Relaxed crystal structures

ScAlCO (P63mc), relaxed in HSEsol:
{"group": "P6_3mc", "cell": {"a": 3.224, "c": 10.087}, "sites": [["Sc", "2b", "1/3", "2/3", 0], ["Al", "2a", 0, 0, 0.2169], ["C", "2b", "1/3", "2/3", 0.6377], ["O", "2a", 0, 0, 0.3943]]}

Zn(C3H2O2N3)(HCO2) (Pca21), relaxed in r2SCAN:
{"group": "Pca2_1", "cell": {"a": 14.309, "b": 4.654, "c": 10.694}, "sites": [["Zn", "4a", 0.15, 0.2073, 0], ["C", "4a", 0.0408, 0.7318, 0.0184], ["C", "4a", 0.1331, 0.9774, 0.7379], ["C", "4a", 0.1801, 0.9723, 0.6244], ["C", "4a", 0.2378, 0.1992, 0.2576], ["O", "4a", 0.0288, -0.0004, 0.0189], ["O", "4a", 0.0913, 0.3876, 0.252], ["O", "4a", 0.1191, 0.6178, 0.9978], ["O", "4a", 0.1759, 0.4468, 0.4198], ["N", "4a", 0.1637, 0.3542, 0.3127], ["N", "4a", 0.1859, 0.1225, 0.8219], ["N", "4a", 0.2377, 0.1132, 0.1379], ["H", "4a", 0.0204, 0.4047, 0.5356], ["H", "4a", 0.066, 0.8876, 0.7617], ["H", "4a", 0.159, 0.878, 0.5369]]}
